Crystal record: Mg3F2Br4 (I4/mmm)

Mg3F2Br4 was derived from Mg3F2I4 (I4/mmm; itself a randomly generated crystal) by replacing I by Br.

Structure relaxed by LDA in the program VASP. Also run on that structure: the hybrid PBE0@PBE (GPAW) and GLLB-SC (GPAW). Relaxed separately: the machine-learned potential PET-MAD-S 1.6.

Computing times, on virtual CPUs of a shared server
Method | k-points | One run
LDA (VASP) | 4×4×4 | not given
GLLB-SC (GPAW) | 4×4×4 | 98 s on 4 CPUs
PBE0@PBE (GPAW) | 3×3×3 | 4.1 min on 2 CPUs
PET-MAD-S 1.6 | n/a | under 1 s on 1 CPU
One run is the wall time to compute the 9-atom cell from scratch, at fixed geometry with those k-points, plus any analysis of its bands, orbitals and charges, which differs between methods.

The formation energy's elemental references include the Br2 molecule.

Band gap (eV): LDA gives 3.09, PBE0@PBE gives 5.31, GLLB-SC gives 6.74
Formation energy (eV/atom): LDA gives −2.282, PET-MAD-S 1.6 gives −2.310
Volume per atom (Å³): LDA gives 23.79, PET-MAD-S 1.6 gives 25.37
Bulk modulus (GPa): PET-MAD-S 1.6 gives 30
Harmonic-mean electron mass (m_e): LDA gives 0.386
Harmonic-mean hole mass (m_e): LDA gives 1.22

In LDA the gap is direct; the valence edge is mainly Br p.

At 0 K, PET-MAD-S 1.6 finds no imaginary vibration in a supercell of 72 atoms.

The crystal is tetragonal (I4/mmm). Its primitive cell in extended XYZ format, in Å:
9
Lattice="3.7896 -3.7896 3.7277 -3.7896 3.7896 3.7277 -3.7896 -3.7896 -3.7277" pbc="T T T"
F 0 -3.79 1.864
F -3.79 0 1.864
Mg 0 0 3.728
Mg -3.79 0 0
Mg 0 -3.79 0
Br -1.999 -1.999 0
Br -1.79 1.79 3.728
Br 1.79 -1.79 3.728
Br -1.79 -1.79 3.728